Relaxed structures from a DFT study of PH adsorbed on Ni/Si-terminated NiSi(111)

They can include metastable forms and reference structures, such as a clean host or a free molecule. Learned potentials proposed many of the starting structures, and made any amorphous part.

A slab (HNi42PSi48), relaxed in rev-vdW-DF2 with the first 51 atoms held:
92
Lattice="12.2077 0 0 -3.6401 9.4845 0 0 0 22.5" pbc="T T F"
Si 10.925 0.632 6
Si 5.643 3.794 6
Si 0.36 6.955 6
Ni 10.224 2.833 6.214
Ni 4.942 5.995 6.214
Ni -0.341 9.156 6.214
Si 5.426 0.475 6.349
Si 0.144 3.637 6.349
Si 7.069 6.798 6.349
Si 1.746 1.488 6.425
Si 8.671 4.65 6.425
Si 3.389 7.811 6.425
Ni 3.874 2.291 6.56
Ni -1.409 5.453 6.56
Ni 5.516 8.614 6.56
Si 8.455 1.331 6.774
Si 3.172 4.492 6.774
Si -2.11 7.654 6.774
Ni 6.365 2.25 7.511
Ni 1.083 5.412 7.511
Ni 8.008 8.573 7.511
Ni -0.119 1.743 7.78
Ni 6.806 4.905 7.78
Ni 1.523 8.066 7.78
Si 9.998 2.662 8.517
Si 4.716 5.824 8.517
Si -0.567 8.985 8.517
Ni 2.372 1.702 8.731
Ni 9.297 4.863 8.731
Ni 4.015 8.025 8.731
Si 6.102 0.357 8.942
Si 4.499 2.505 8.866
Si 0.82 3.518 8.942
Si -0.783 5.667 8.866
Si 7.745 6.68 8.942
Si 6.142 8.828 8.866
Ni 8.229 1.16 9.077
Ni 2.947 4.321 9.077
Ni -2.336 7.483 9.077
Si 0.603 0.2 9.291
Si 7.528 3.361 9.291
Si 2.246 6.522 9.291
Ni 10.721 1.119 10.028
Ni 5.438 4.28 10.028
Ni 0.156 7.441 10.028
Ni 4.236 0.612 10.297
Ni -1.046 3.773 10.297
Ni 5.879 6.934 10.297
Si 2.147 1.531 11.033
Si 9.072 4.692 11.033
Si 3.789 7.854 11.033
Ni 6.723 0.566 11.227
Ni 1.44 3.726 11.241
Ni 8.383 6.871 11.188
Si 8.847 1.325 11.395
Si 3.575 4.512 11.413
Si -1.702 7.678 11.427
Si 5.185 2.373 11.482
Si -0.137 5.527 11.505
Si 6.808 8.691 11.488
Ni 0.375 0.001 11.572
Ni 7.322 3.201 11.631
Ni 2.004 6.333 11.583
Si -0.284 2.222 11.787
Si 6.592 5.399 11.791
Si 1.323 8.553 11.789
Ni 9.824 3.087 12.45
Ni 4.481 6.306 12.534
Ni -0.794 9.475 12.539
Ni 3.313 2.611 12.851
Ni -2.032 5.771 12.925
Ni 4.931 8.939 12.86
Si 8.106 6.799 13.464
Si 6.533 0.238 13.618
Si 1.292 3.425 13.64
Ni 5.699 2.509 13.743
Ni 0.433 5.654 13.721
Ni 7.334 8.89 13.768
Si 0.938 0.055 13.944
Si 2.584 6.337 13.937
Si 9.524 1.248 14.017
Ni -0.499 1.883 13.99
Si 7.847 2.955 14.01
Si 4.238 4.407 14.04
Ni 6.454 5.024 13.985
Si -1.032 7.612 14.043
Ni 1.166 8.164 13.978
Si 4.184 0.882 14.254
Si -1.097 4.054 14.307
Si 5.751 7.238 14.309
P 8.872 4.923 14.729
H 8.788 5.55 16.018

A slab (HNi42PSi48), relaxed in rev-vdW-DF2 with the first 51 atoms held:
92
Lattice="12.2077 0 0 -3.6401 9.4845 0 0 0 22.5" pbc="T T F"
Si 10.925 0.632 6
Si 5.643 3.794 6
Si 0.36 6.955 6
Ni 10.224 2.833 6.214
Ni 4.942 5.995 6.214
Ni -0.341 9.156 6.214
Si 5.426 0.475 6.349
Si 0.144 3.637 6.349
Si 7.069 6.798 6.349
Si 1.746 1.488 6.425
Si 8.671 4.65 6.425
Si 3.389 7.811 6.425
Ni 3.874 2.291 6.56
Ni -1.409 5.453 6.56
Ni 5.516 8.614 6.56
Si 8.455 1.331 6.774
Si 3.172 4.492 6.774
Si -2.11 7.654 6.774
Ni 6.365 2.25 7.511
Ni 1.083 5.412 7.511
Ni 8.008 8.573 7.511
Ni -0.119 1.743 7.78
Ni 6.806 4.905 7.78
Ni 1.523 8.066 7.78
Si 9.998 2.662 8.517
Si 4.716 5.824 8.517
Si -0.567 8.985 8.517
Ni 2.372 1.702 8.731
Ni 9.297 4.863 8.731
Ni 4.015 8.025 8.731
Si 6.102 0.357 8.942
Si 4.499 2.505 8.866
Si 0.82 3.518 8.942
Si -0.783 5.667 8.866
Si 7.745 6.68 8.942
Si 6.142 8.828 8.866
Ni 8.229 1.16 9.077
Ni 2.947 4.321 9.077
Ni -2.336 7.483 9.077
Si 0.603 0.2 9.291
Si 7.528 3.361 9.291
Si 2.246 6.522 9.291
Ni 10.721 1.119 10.028
Ni 5.438 4.28 10.028
Ni 0.156 7.441 10.028
Ni 4.236 0.612 10.297
Ni -1.046 3.773 10.297
Ni 5.879 6.934 10.297
Si 2.147 1.531 11.033
Si 9.072 4.692 11.033
Si 3.789 7.854 11.033
Ni 6.728 0.561 11.209
Ni 1.446 3.699 11.223
Ni 8.342 6.892 11.344
Si 8.863 1.326 11.421
Si 3.583 4.497 11.417
Si -0.069 5.529 11.43
Si -1.716 7.671 11.422
Si 5.164 2.361 11.503
Si 6.825 8.7 11.497
Ni 0.397 0.018 11.585
Ni 7.303 3.161 11.578
Ni 2.042 6.328 11.578
Si -0.348 2.228 11.793
Si 6.569 5.359 11.785
Si 1.352 8.559 11.791
Ni 9.74 3.125 12.541
Ni 4.49 6.303 12.536
Ni -0.776 9.461 12.556
Ni -1.946 5.709 12.739
Ni 3.275 2.622 12.866
Ni 4.951 8.927 12.882
Si 6.549 0.307 13.612
Si 1.25 3.486 13.618
Ni 5.677 2.516 13.747
Ni 0.464 5.689 13.69
Si 8.253 6.306 13.732
Ni 7.5 8.83 13.733
Si 1.064 0.574 13.848
Si -0.954 7.488 13.942
Si 9.468 1.234 14.044
Ni -0.614 1.995 13.999
Si 7.812 3.151 13.959
Ni 6.401 4.995 14.006
Si 2.599 6.373 13.952
Ni 1.185 8.199 13.993
Si 4.19 4.415 14.055
Si -1.136 4.165 14.246
Si 5.873 7.223 14.173
Si 4.161 0.895 14.319
P -2.961 8.022 15.002
H -2.997 8.051 16.428

A slab (HNi42PSi48), relaxed in rev-vdW-DF2 with the first 51 atoms held:
92
Lattice="12.2077 0 0 -3.6401 9.4845 0 0 0 22.5" pbc="T T F"
Si 10.925 0.632 6
Si 5.643 3.794 6
Si 0.36 6.955 6
Ni 10.224 2.833 6.214
Ni 4.942 5.995 6.214
Ni -0.341 9.156 6.214
Si 5.426 0.475 6.349
Si 0.144 3.637 6.349
Si 7.069 6.798 6.349
Si 1.746 1.488 6.425
Si 8.671 4.65 6.425
Si 3.389 7.811 6.425
Ni 3.874 2.291 6.56
Ni -1.409 5.453 6.56
Ni 5.516 8.614 6.56
Si 8.455 1.331 6.774
Si 3.172 4.492 6.774
Si -2.11 7.654 6.774
Ni 6.365 2.25 7.511
Ni 1.083 5.412 7.511
Ni 8.008 8.573 7.511
Ni -0.119 1.743 7.78
Ni 6.806 4.905 7.78
Ni 1.523 8.066 7.78
Si 9.998 2.662 8.517
Si 4.716 5.824 8.517
Si -0.567 8.985 8.517
Ni 2.372 1.702 8.731
Ni 9.297 4.863 8.731
Ni 4.015 8.025 8.731
Si 6.102 0.357 8.942
Si 4.499 2.505 8.866
Si 0.82 3.518 8.942
Si -0.783 5.667 8.866
Si 7.745 6.68 8.942
Si 6.142 8.828 8.866
Ni 8.229 1.16 9.077
Ni 2.947 4.321 9.077
Ni -2.336 7.483 9.077
Si 0.603 0.2 9.291
Si 7.528 3.361 9.291
Si 2.246 6.522 9.291
Ni 10.721 1.119 10.028
Ni 5.438 4.28 10.028
Ni 0.156 7.441 10.028
Ni 4.236 0.612 10.297
Ni -1.046 3.773 10.297
Ni 5.879 6.934 10.297
Si 2.147 1.531 11.033
Si 9.072 4.692 11.033
Si 3.789 7.854 11.033
Ni 6.714 0.555 11.232
Ni 1.448 3.707 11.236
Si 8.844 1.324 11.412
Si 3.588 4.492 11.426
Si -0.043 5.532 11.421
Ni 8.342 6.899 11.353
Si -1.692 7.697 11.374
Si 5.167 2.365 11.494
Si 6.803 8.71 11.477
Ni 7.304 3.191 11.608
Ni 2.045 6.323 11.575
Ni -3.255 9.48 11.556
Si -0.319 2.217 11.812
Si 6.601 5.388 11.813
Si 1.318 8.544 11.796
Ni 9.768 3.106 12.491
Ni -1.928 5.729 12.616
Ni 4.476 6.296 12.553
Ni -0.833 9.465 12.61
Ni 3.272 2.607 12.864
Ni 4.943 8.931 12.879
Si 6.522 0.218 13.627
Si 1.227 3.469 13.634
Ni 5.687 2.476 13.728
Ni 0.396 5.657 13.714
Ni 7.419 8.901 13.737
Si 0.93 0.404 13.846
Si 2.545 6.343 13.938
Si 8.702 7.007 13.876
Si -1.06 7.488 13.946
Si 9.475 1.246 14.044
Ni -0.61 2.021 14.038
Si 7.833 3.053 13.982
Ni 6.352 4.946 13.998
Ni 1.116 8.164 13.989
Si 4.173 4.374 14.081
Si 5.984 7.184 14.079
Si 4.184 0.893 14.289
Si -1.337 4.204 14.278
P 8.523 5.017 15.102
H 7.984 5.141 16.432

A slab (HNi42PSi48), relaxed in rev-vdW-DF2 with the first 51 atoms held:
92
Lattice="12.2077 0 0 -3.6401 9.4845 0 0 0 22.5" pbc="T T F"
Si 10.925 0.632 6
Si 5.643 3.794 6
Si 0.36 6.955 6
Ni 10.224 2.833 6.214
Ni 4.942 5.995 6.214
Ni -0.341 9.156 6.214
Si 5.426 0.475 6.349
Si 0.144 3.637 6.349
Si 7.069 6.798 6.349
Si 1.746 1.488 6.425
Si 8.671 4.65 6.425
Si 3.389 7.811 6.425
Ni 3.874 2.291 6.56
Ni -1.409 5.453 6.56
Ni 5.516 8.614 6.56
Si 8.455 1.331 6.774
Si 3.172 4.492 6.774
Si -2.11 7.654 6.774
Ni 6.365 2.25 7.511
Ni 1.083 5.412 7.511
Ni 8.008 8.573 7.511
Ni -0.119 1.743 7.78
Ni 6.806 4.905 7.78
Ni 1.523 8.066 7.78
Si 9.998 2.662 8.517
Si 4.716 5.824 8.517
Si -0.567 8.985 8.517
Ni 2.372 1.702 8.731
Ni 9.297 4.863 8.731
Ni 4.015 8.025 8.731
Si 6.102 0.357 8.942
Si 4.499 2.505 8.866
Si 0.82 3.518 8.942
Si -0.783 5.667 8.866
Si 7.745 6.68 8.942
Si 6.142 8.828 8.866
Ni 8.229 1.16 9.077
Ni 2.947 4.321 9.077
Ni -2.336 7.483 9.077
Si 0.603 0.2 9.291
Si 7.528 3.361 9.291
Si 2.246 6.522 9.291
Ni 10.721 1.119 10.028
Ni 5.438 4.28 10.028
Ni 0.156 7.441 10.028
Ni 4.236 0.612 10.297
Ni -1.046 3.773 10.297
Ni 5.879 6.934 10.297
Si 2.147 1.531 11.033
Si 9.072 4.692 11.033
Si 3.789 7.854 11.033
Ni 6.727 0.552 11.226
Ni 8.364 6.886 11.234
Ni 1.425 3.715 11.278
Si 8.863 1.338 11.414
Si 3.579 4.518 11.393
Si -1.711 7.66 11.405
Si 5.195 2.371 11.454
Si -0.12 5.539 11.486
Si 6.82 8.691 11.485
Ni 0.388 0.031 11.612
Ni 7.311 3.162 11.57
Ni 2.022 6.324 11.574
Si -0.332 2.229 11.8
Si 6.606 5.383 11.791
Si 1.331 8.544 11.794
Ni 9.754 3.138 12.547
Ni -0.796 9.442 12.517
Ni 4.478 6.301 12.554
Ni 3.305 2.608 12.748
Ni -2.002 5.785 12.852
Ni 4.928 8.931 12.852
Si 6.536 0.288 13.63
Si 8.173 6.575 13.628
Ni 5.694 2.516 13.709
Ni 0.442 5.689 13.744
Ni 7.352 8.831 13.719
Si 1.387 3.556 13.76
Si 7.831 3.193 13.936
Si 2.579 6.412 13.928
Ni -0.583 1.865 13.984
Si 4.202 4.387 13.985
Ni 6.407 5.014 13.981
Si -1.069 7.559 14.037
Ni 1.122 8.205 13.992
Si -2.701 9.413 14.011
Si 9.45 1.227 14.051
Si 4.137 0.93 14.213
Si -1.109 4.09 14.192
Si 5.833 7.224 14.25
P 1.448 1.809 15.314
H 0.35 1.917 16.259

A slab (HNi42PSi48), relaxed in rev-vdW-DF2 with the first 51 atoms held:
92
Lattice="12.2077 0 0 -3.6401 9.4845 0 0 0 22.5" pbc="T T F"
Si 10.925 0.632 6
Si 5.643 3.794 6
Si 0.36 6.955 6
Ni 10.224 2.833 6.214
Ni 4.942 5.995 6.214
Ni -0.341 9.156 6.214
Si 5.426 0.475 6.349
Si 0.144 3.637 6.349
Si 7.069 6.798 6.349
Si 1.746 1.488 6.425
Si 8.671 4.65 6.425
Si 3.389 7.811 6.425
Ni 3.874 2.291 6.56
Ni -1.409 5.453 6.56
Ni 5.516 8.614 6.56
Si 8.455 1.331 6.774
Si 3.172 4.492 6.774
Si -2.11 7.654 6.774
Ni 6.365 2.25 7.511
Ni 1.083 5.412 7.511
Ni 8.008 8.573 7.511
Ni -0.119 1.743 7.78
Ni 6.806 4.905 7.78
Ni 1.523 8.066 7.78
Si 9.998 2.662 8.517
Si 4.716 5.824 8.517
Si -0.567 8.985 8.517
Ni 2.372 1.702 8.731
Ni 9.297 4.863 8.731
Ni 4.015 8.025 8.731
Si 6.102 0.357 8.942
Si 4.499 2.505 8.866
Si 0.82 3.518 8.942
Si -0.783 5.667 8.866
Si 7.745 6.68 8.942
Si 6.142 8.828 8.866
Ni 8.229 1.16 9.077
Ni 2.947 4.321 9.077
Ni -2.336 7.483 9.077
Si 0.603 0.2 9.291
Si 7.528 3.361 9.291
Si 2.246 6.522 9.291
Ni 10.721 1.119 10.028
Ni 5.438 4.28 10.028
Ni 0.156 7.441 10.028
Ni 4.236 0.612 10.297
Ni -1.046 3.773 10.297
Ni 5.879 6.934 10.297
Si 2.147 1.531 11.033
Si 9.072 4.692 11.033
Si 3.789 7.854 11.033
Ni 6.722 0.549 11.232
Ni 1.445 3.721 11.217
Ni 8.381 6.888 11.208
Si 8.86 1.338 11.418
Si 3.577 4.507 11.427
Si -1.694 7.677 11.413
Si 5.169 2.365 11.477
Si -0.103 5.526 11.479
Si 6.816 8.689 11.494
Ni 0.381 0.003 11.572
Ni 7.315 3.166 11.575
Ni 2.038 6.328 11.587
Si -0.309 2.228 11.795
Si 6.634 5.395 11.764
Si 1.3 8.556 11.786
Ni 9.777 3.136 12.54
Ni 4.471 6.287 12.576
Ni -0.822 9.478 12.559
Ni -1.992 5.785 12.838
Ni 3.288 2.631 12.869
Ni 4.915 8.926 12.862
Si 6.523 0.256 13.631
Si 1.262 3.445 13.615
Si 8.212 6.633 13.611
Ni 5.753 2.508 13.7
Ni 0.459 5.726 13.689
Ni 7.351 8.854 13.727
Si 0.91 0.08 13.941
Ni 6.498 5.011 13.935
Si 9.493 1.237 14.025
Ni -0.519 1.884 13.987
Si 7.882 3.171 13.952
Si 4.319 4.325 14.042
Si 2.578 6.634 13.956
Si -1.119 7.571 14.044
Ni 1.044 8.271 13.979
Si -1.064 4.103 14.217
Si 5.86 7.214 14.229
Si 4.173 0.973 14.251
P 3.466 5.558 15.774
H 2.264 4.873 16.18
